Relaxed surfaces of Ba3AlO3NHF (Pnma)

Miller indices refer to the conventional cell with roughly a = 10.4 Å, b = 8.3 Å, c = 7.3 Å. A slab's termination, or an adsorbate's site, needn't be the most stable one. Unless it was free, the lattice is the bulk crystal's, which may come from another functional.

A (010) slab (8 Al, 24 Ba, 8 F, 8 H, 8 N and 24 O atoms), relaxed in r2SCAN+rVV10:
80
Lattice="7.3627 0 0 0 10.4652 0 0 0 31.8379" pbc="T T F"
Ba 2.461 1.627 7.798
Ba 1.22 6.86 7.798
O 2.451 4.543 8.21
O 1.23 9.776 8.21
H 6.697 4.689 8.816
H 4.347 9.922 8.816
N 7.245 5.231 9.5
N 3.8 10.463 9.5
O 1.087 2.403 9.648
Al 1.422 4.163 9.601
O 2.594 7.635 9.648
Al 2.259 9.396 9.601
Ba 6.677 0.366 9.92
Ba 4.367 5.598 9.92
F 4.983 2.968 10.128
F 6.061 8.2 10.128
O 2.179 4.51 11.169
O 1.502 9.743 11.169
Ba 3.076 1.823 11.443
Ba 0.605 7.056 11.443
Ba 6.781 3.492 11.992
Ba 4.263 8.725 11.992
O 6.043 0.745 12.372
O 5.001 5.978 12.372
N 3.546 0.189 13.847
H 2.808 0.887 13.823
Al 5.155 1.131 13.847
F 1.345 2.35 13.845
O 4.808 2.873 13.821
N 0.136 5.421 13.847
H 0.873 6.12 13.823
Al 5.889 6.363 13.847
F 2.337 7.582 13.845
O 6.236 8.105 13.821
Ba 3.039 4.789 13.877
Ba 0.643 10.022 13.877
O 6.018 0.797 15.347
O 5.026 6.03 15.347
Ba 6.789 3.44 15.601
Ba 4.256 8.673 15.601
Ba 3.107 1.792 16.237
Ba 0.574 7.025 16.237
O 2.337 4.435 16.491
O 1.345 9.668 16.491
Ba 6.72 0.443 17.961
O 1.127 2.36 18.017
F 5.026 2.883 17.993
Al 1.473 4.102 17.991
H 6.489 4.345 18.015
N 7.227 5.044 17.991
Ba 4.324 5.676 17.961
O 2.554 7.593 18.017
F 6.018 8.115 17.993
Al 2.208 9.334 17.991
H 4.555 9.578 18.015
N 3.817 10.276 17.991
O 2.361 4.488 19.466
O 1.32 9.72 19.466
Ba 3.1 1.74 19.846
Ba 0.581 6.973 19.846
Ba 6.757 3.409 20.394
Ba 4.287 8.642 20.394
O 5.861 0.722 20.669
O 5.183 5.955 20.669
F 1.301 2.265 21.71
F 2.38 7.498 21.71
Ba 2.996 4.867 21.918
Ba 0.686 10.099 21.918
Al 5.103 1.07 22.237
O 4.769 2.83 22.19
Al 5.941 6.302 22.237
O 6.275 8.063 22.19
N 3.563 0.002 22.338
N 0.118 5.234 22.338
H 3.016 0.543 23.022
H 0.665 5.776 23.022
O 6.132 0.689 23.628
O 4.912 5.922 23.628
Ba 6.143 3.606 24.04
Ba 4.901 8.838 24.04

A (011) slab (8 Al, 24 Ba, 8 F, 8 H, 8 N and 24 O atoms), relaxed in r2SCAN+rVV10 with the first 28 atoms held:
80
Lattice="10.4652 0 0 0 11.101 0 0 0 26.0711" pbc="T T F"
O 4.453 1.999 10.91
O 0.78 7.549 10.91
O 9.685 2.643 11.638
O 6.012 8.194 11.638
N 5.083 4.756 11.763
N 0.15 10.307 11.763
Ba 0.433 5.074 12.122
Ba 4.799 10.625 12.122
H 4.395 5.252 12.323
H 0.838 10.803 12.323
Ba 7.039 2.932 12.401
Ba 8.659 8.483 12.401
F 7.563 0.002 12.661
F 8.134 5.552 12.661
F 2.331 0.666 13.41
F 2.902 6.216 13.41
H 6.07 0.965 13.748
Ba 3.426 3.285 13.67
H 9.627 6.516 13.748
Ba 1.806 8.836 13.67
Ba 10.032 1.144 13.95
Ba 5.666 6.694 13.95
N 5.382 1.461 14.308
N 10.315 7.012 14.308
O 0.78 3.574 14.433
O 4.453 9.125 14.433
O 6.012 4.219 15.161
O 9.685 9.769 15.161
H 10.193 2.107 7.876
H 5.505 7.658 7.876
F 3.122 1.125 8.133
F 2.11 6.676 8.133
Ba 2.007 4.065 8.237
Ba 3.226 9.615 8.237
Ba 5.646 1.726 8.671
Ba 10.051 7.276 8.671
N 10.434 2.216 8.864
O 4.51 4.08 8.917
N 5.264 7.767 8.864
O 0.723 9.63 8.917
O 9.577 4.973 9.728
O 6.121 10.523 9.728
O 7.572 2.889 9.811
O 8.125 8.439 9.811
Ba 8.814 0.049 9.918
Al 9.321 3.227 9.947
Ba 6.884 5.6 9.918
Al 6.376 8.777 9.947
Ba 1.764 1.339 10.564
Al 4.138 3.694 10.583
Ba 3.468 6.89 10.564
Al 1.095 9.245 10.583
O 2.397 3.991 10.769
O 2.835 9.541 10.769
O 8.068 2.227 15.302
O 7.63 7.777 15.302
Al 6.327 2.523 15.488
Ba 8.701 4.878 15.507
Al 9.371 8.074 15.488
Ba 6.997 10.429 15.507
Al 1.144 2.991 16.124
Al 4.089 8.541 16.124
Ba 3.581 0.618 16.153
Ba 1.651 6.168 16.153
O 0.889 1.245 16.343
O 2.893 3.329 16.26
O 4.344 6.796 16.343
O 2.34 8.88 16.26
O 5.955 2.138 17.154
N 0.032 4.001 17.207
O 9.742 7.688 17.154
N 5.201 9.552 17.207
Ba 4.819 4.492 17.4
Ba 0.414 10.042 17.4
Ba 8.458 2.153 17.834
Ba 7.239 7.703 17.834
F 7.343 5.093 17.938
F 8.355 10.643 17.938
H 0.273 4.111 18.196
H 4.96 9.661 18.196

A (021) slab (12 Al, 36 Ba, 12 F, 12 H, 12 N and 36 O atoms), relaxed in r2SCAN+rVV10 with the first 58 atoms held:
120
Lattice="10.4652 0 0 0 16.9074 0 0 0 29.1862" pbc="T T F"
O 0.78 2.937 12.145
F 2.331 16.761 12.126
O 2.383 8.525 12.249
Ba 8.659 13.327 12.242
H 6.07 0.247 12.348
Ba 10.032 0.481 12.48
O 6.012 3.783 12.623
N 5.382 0.898 12.715
Ba 8.659 4.59 12.745
Ba 1.806 5.905 12.823
O 4.453 6.712 12.946
N 5.083 9.597 12.853
Ba 0.433 10.014 13.089
H 4.395 10.248 13.221
O 8.082 1.97 13.32
Ba 1.806 14.075 13.327
O 9.685 7.558 13.423
F 8.134 10.641 13.443
Al 6.342 2.292 13.502
Al 1.109 2.955 13.876
F 2.902 11.513 13.935
O 4.453 14.597 13.954
O 2.85 3.278 14.058
Ba 7.039 8.08 14.05
H 9.627 11.907 14.157
Ba 5.666 12.141 14.289
O 9.685 15.443 14.432
N 10.315 12.558 14.524
Ba 3.426 0.658 14.632
Ba 7.039 16.25 14.554
N 0.15 4.349 14.662
O 0.78 1.464 14.755
Ba 4.799 4.766 14.897
H 0.838 5 15.03
Ba 3.426 8.827 15.136
O 7.615 13.63 15.129
O 6.012 2.311 15.232
F 7.563 5.394 15.252
Al 9.356 13.952 15.31
F 2.331 6.266 15.744
Al 4.124 14.615 15.685
O 0.78 9.349 15.763
Ba 8.659 2.833 15.859
O 2.383 14.938 15.867
H 6.07 6.66 15.966
Ba 10.032 6.894 16.098
O 6.012 10.196 16.24
N 5.382 7.311 16.333
Ba 8.659 11.002 16.363
Ba 1.806 12.318 16.441
N 5.083 16.009 16.471
O 4.453 13.124 16.564
Ba 0.433 16.426 16.706
H 4.395 16.66 16.838
Ba 1.806 3.58 16.945
O 8.082 8.382 16.937
O 9.685 13.971 17.041
F 8.134 0.147 17.061
Ba 3.698 13.546 8.096
H 5.329 10.986 8.176
O 0.648 13.325 8.508
Ba 8.811 14.66 8.808
F 2.02 9.963 8.958
N 5.17 11.532 9.023
O 5.952 14.364 9.089
Ba 10.123 10.934 9.164
O 8.076 12.467 9.664
Ba 2.038 7.58 9.759
Al 6.317 12.767 9.782
H 10.174 5.727 10.114
Al 1.093 13.578 10.201
O 4.513 8.031 10.406
O 2.854 13.785 10.382
F 3.134 4.993 10.524
H 0.684 15.733 10.707
Ba 6.838 9.771 10.831
Ba 5.638 5.717 10.912
O 9.498 9.158 10.897
N 0.044 14.951 10.9
N 10.412 6.251 10.959
Ba 3.381 11.172 10.97
O 0.73 12.11 11.162
O 5.957 12.677 11.525
Ba 4.841 15.202 11.474
Ba 3.32 2.515 11.593
O 7.554 7.167 11.637
Al 9.306 7.553 11.648
F 7.479 15.607 11.961
Al 4.122 8.211 12.105
Al 6.343 8.696 17.081
F 2.986 1.3 17.225
Al 1.159 9.355 17.539
O 2.911 9.74 17.55
Ba 7.146 14.392 17.593
Ba 5.624 1.705 17.712
O 4.508 4.231 17.661
O 9.735 4.797 18.024
Ba 7.084 5.736 18.217
N 0.053 10.657 18.227
N 10.421 1.956 18.286
O 0.967 7.749 18.289
Ba 4.827 11.191 18.274
Ba 3.627 7.136 18.356
H 9.781 1.175 18.479
F 7.331 11.915 18.662
O 7.611 3.123 18.804
O 5.952 8.877 18.78
Al 9.372 3.33 18.985
H 0.291 11.18 19.073
Al 4.149 4.141 19.404
Ba 8.427 9.327 19.427
O 2.389 4.441 19.522
Ba 0.342 5.973 20.022
O 4.513 2.544 20.097
N 5.295 5.375 20.163
F 8.445 6.944 20.229
Ba 1.654 2.248 20.379
O 9.817 3.583 20.678
H 5.136 5.921 21.01
Ba 6.767 3.362 21.09

A (100) slab (4 Al, 12 Ba, 4 F, 4 H, 4 N and 12 O atoms), relaxed in r2SCAN+rVV10 with the first 16 atoms held:
40
Lattice="7.3627 0 0 0 8.3079 0 0 0 25.9658" pbc="T T F"
Ba 0.592 4.443 11.177
Ba 0.592 8.019 11.177
Al 5.903 2.077 11.874
H 0.888 2.077 12.145
O 5.036 0.579 12.203
O 5.036 3.575 12.203
Ba 4.301 6.231 12.55
N 0.141 2.077 12.833
N 7.222 6.231 13.133
Ba 3.062 2.077 13.416
O 2.327 4.733 13.763
H 6.475 6.231 13.821
O 2.327 7.729 13.763
Al 1.46 6.231 14.092
Ba 6.771 0.289 14.789
Ba 6.771 3.865 14.789
H 3.87 6.231 6.981
N 3.748 6.231 7.992
Ba 0.791 2.077 8.337
O 1.305 4.6 8.707
Al 2.062 6.231 8.735
O 1.305 7.862 8.707
Ba 4.326 4.206 9.569
Ba 4.326 8.256 9.569
O 6.327 2.077 10.08
F 2.48 2.077 10.334
F 5.928 6.231 10.368
O 2.639 6.231 10.533
O 4.724 2.077 15.433
F 1.434 2.077 15.598
F 4.882 6.231 15.632
O 1.036 6.231 15.886
Ba 3.037 0.052 16.397
Ba 3.037 4.102 16.397
Al 5.301 2.077 17.231
O 6.058 0.446 17.259
O 6.058 3.708 17.259
Ba 6.571 6.231 17.628
N 3.614 2.077 17.974
H 3.493 2.077 18.985

A (010) slab (12 Al, 36 Ba, 12 F, 12 H, 12 N and 36 O atoms), relaxed in r2SCAN+rVV10 with the first 48 atoms held:
120
Lattice="7.3627 0 0 0 10.4652 0 0 0 40.1458" pbc="T T F"
O 6.008 0.78 15.34
O 5.036 6.012 15.34
Ba 6.771 3.426 15.63
Ba 4.274 8.659 15.63
Ba 3.089 1.806 16.208
Ba 0.592 7.039 16.208
O 2.327 4.453 16.498
O 1.355 9.685 16.498
Ba 6.743 0.433 17.996
O 1.09 2.383 17.996
F 5.021 2.902 17.996
Al 1.46 4.124 17.996
H 6.475 4.395 17.996
N 7.222 5.083 17.996
Ba 4.301 5.666 17.996
O 2.592 7.615 17.996
F 6.023 8.134 17.996
Al 2.221 9.356 17.996
H 4.57 9.627 17.996
N 3.822 10.315 17.996
O 2.327 4.453 19.494
O 1.355 9.685 19.494
Ba 3.089 1.806 19.784
Ba 0.592 7.039 19.784
Ba 6.771 3.426 20.362
Ba 4.274 8.659 20.362
O 6.008 0.78 20.652
O 5.036 6.012 20.652
N 3.541 0.15 22.15
H 2.793 0.838 22.15
Al 5.141 1.109 22.15
F 1.34 2.331 22.15
O 4.771 2.85 22.15
Ba 3.062 4.799 22.15
N 0.141 5.382 22.15
H 0.888 6.07 22.15
Al 5.903 6.342 22.15
F 2.341 7.563 22.15
O 6.273 8.082 22.15
Ba 0.619 10.032 22.15
O 6.008 0.78 23.648
O 5.036 6.012 23.648
Ba 6.771 3.426 23.938
Ba 4.274 8.659 23.938
Ba 3.089 1.806 24.516
Ba 0.592 7.039 24.516
O 2.327 4.453 24.806
O 1.355 9.685 24.806
Ba 2.46 1.613 7.799
Ba 1.221 6.846 7.799
O 2.454 4.531 8.213
O 1.227 9.764 8.213
H 6.697 4.67 8.825
H 4.347 9.903 8.825
N 7.247 5.22 9.501
N 3.797 10.453 9.501
Al 1.425 4.151 9.604
Al 2.257 9.384 9.604
O 1.089 2.391 9.651
O 2.592 7.623 9.651
Ba 6.674 0.356 9.921
Ba 4.37 5.589 9.921
F 4.989 2.958 10.133
F 6.055 8.19 10.133
O 2.183 4.499 11.171
O 1.498 9.732 11.171
Ba 3.078 1.814 11.444
Ba 0.603 7.047 11.444
Ba 6.785 3.48 12.003
Ba 4.259 8.712 12.003
O 6.037 0.737 12.37
O 5.007 5.969 12.37
N 3.542 0.172 13.846
H 2.802 0.867 13.818
Al 5.148 1.118 13.845
O 4.797 2.859 13.827
N 0.139 5.404 13.846
H 0.88 6.099 13.818
Al 5.896 6.35 13.845
O 6.247 8.092 13.827
F 1.343 2.339 13.863
Ba 3.043 4.787 13.877
F 2.338 7.572 13.863
Ba 0.638 10.02 13.877
Ba 6.725 0.445 26.269
O 1.116 2.373 26.319
F 5.024 2.893 26.283
Al 1.466 4.115 26.301
H 6.483 4.366 26.328
N 7.223 5.061 26.299
Ba 4.319 5.678 26.269
O 2.566 7.606 26.319
F 6.02 8.126 26.283
Al 2.215 9.348 26.301
H 4.561 9.599 26.328
N 3.821 10.293 26.299
O 2.356 4.496 27.776
O 1.326 9.728 27.776
Ba 3.103 1.753 28.143
Ba 0.578 6.985 28.143
Ba 6.759 3.419 28.702
Ba 4.285 8.651 28.702
O 5.865 0.733 28.975
O 5.179 5.966 28.975
F 1.307 2.275 30.013
F 2.374 7.507 30.013
Ba 2.992 4.876 30.225
Ba 0.689 10.109 30.225
Al 5.106 1.081 30.542
O 4.771 2.842 30.494
Al 5.938 6.314 30.542
O 6.273 8.074 30.494
N 3.566 0.012 30.645
N 0.116 5.245 30.645
H 3.016 0.562 31.32
H 0.666 5.795 31.32
O 6.135 0.702 31.933
O 4.909 5.934 31.933
Ba 6.141 3.619 32.347
Ba 4.903 8.852 32.347

A (011) slab (12 Al, 36 Ba, 12 F, 12 H, 12 N and 36 O atoms), relaxed in r2SCAN+rVV10 with the first 56 atoms held:
120
Lattice="10.4652 0 0 0 11.101 0 0 0 31.5813" pbc="T T F"
Ba 0.433 5.074 12.122
Ba 4.799 10.625 12.122
H 4.395 5.252 12.323
H 0.838 10.803 12.323
Ba 7.039 2.932 12.401
Ba 8.659 8.483 12.401
F 7.563 0.002 12.661
F 8.134 5.552 12.661
F 2.331 0.666 13.41
F 2.902 6.216 13.41
H 6.07 0.965 13.748
Ba 3.426 3.285 13.67
H 9.627 6.516 13.748
Ba 1.806 8.836 13.67
Ba 10.032 1.144 13.95
Ba 5.666 6.694 13.95
N 5.382 1.461 14.308
N 10.315 7.012 14.308
O 0.78 3.574 14.433
O 4.453 9.125 14.433
O 8.082 2.277 15.229
O 6.012 4.219 15.161
O 7.615 7.828 15.229
O 9.685 9.769 15.161
Al 6.342 2.523 15.506
Ba 8.659 4.941 15.539
Al 9.356 8.073 15.506
Ba 7.039 10.492 15.539
Ba 3.426 0.609 16.042
Ba 1.806 6.159 16.042
Al 1.109 3.028 16.076
Al 4.124 8.578 16.076
O 0.78 1.332 16.421
O 2.85 3.273 16.353
O 4.453 6.882 16.421
O 2.383 8.824 16.353
O 6.012 1.976 17.148
O 9.685 7.527 17.148
N 0.15 4.089 17.273
N 5.083 9.64 17.273
Ba 4.799 4.407 17.632
Ba 0.433 9.957 17.632
H 0.838 4.585 17.833
H 4.395 10.136 17.833
Ba 8.659 2.265 17.911
Ba 7.039 7.816 17.911
F 7.563 4.885 18.171
F 8.134 10.435 18.171
F 2.331 5.549 18.92
F 2.902 11.099 18.92
Ba 1.806 2.618 19.181
Ba 3.426 8.169 19.181
H 9.627 0.298 19.259
H 6.07 5.849 19.259
Ba 5.666 0.476 19.46
Ba 10.032 6.027 19.46
H 10.224 2.118 7.753
H 5.473 7.669 7.753
F 3.122 1.16 8.145
F 2.111 6.711 8.145
Ba 2.017 4.098 8.244
Ba 3.216 9.648 8.244
Ba 5.646 1.747 8.676
N 10.423 2.239 8.749
Ba 10.051 7.298 8.676
N 5.274 7.79 8.749
O 4.513 4.08 8.949
O 0.719 9.631 8.949
O 9.585 4.999 9.677
O 6.112 10.549 9.677
O 7.575 2.922 9.786
Al 9.331 3.25 9.849
O 8.123 8.473 9.786
Al 6.367 8.8 9.849
Ba 8.824 0.067 9.899
Ba 6.874 5.617 9.899
Ba 1.71 1.367 10.542
Ba 3.523 6.918 10.542
Al 4.143 3.689 10.614
Al 1.089 9.239 10.614
O 2.405 3.991 10.793
O 2.828 9.541 10.793
O 4.464 2.003 11.004
O 0.769 7.553 11.004
O 9.789 2.63 11.48
O 5.909 8.18 11.48
N 5.097 4.763 11.78
N 0.136 10.313 11.78
N 10.329 0.788 19.801
N 5.369 6.338 19.801
O 4.556 2.921 20.102
O 0.676 8.471 20.102
O 9.697 3.548 20.577
O 6.001 9.098 20.577
O 7.638 1.56 20.788
O 8.06 7.11 20.788
Al 9.376 1.862 20.967
Ba 6.943 4.183 21.04
Al 6.322 7.412 20.967
Ba 8.755 9.734 21.04
Al 4.098 2.3 21.733
Ba 3.591 5.484 21.682
Al 1.134 7.851 21.733
Ba 1.641 11.034 21.682
O 2.342 2.628 21.795
O 2.89 8.178 21.795
O 4.353 0.552 21.904
O 0.88 6.102 21.904
O 9.746 1.47 22.633
O 5.952 7.021 22.633
N 5.191 3.311 22.832
N 0.042 8.862 22.832
Ba 0.414 3.803 22.905
Ba 4.819 9.354 22.905
Ba 7.249 1.453 23.337
Ba 8.449 7.003 23.337
F 8.354 4.39 23.436
F 7.344 9.941 23.436
H 4.992 3.432 23.828
H 0.241 8.983 23.828
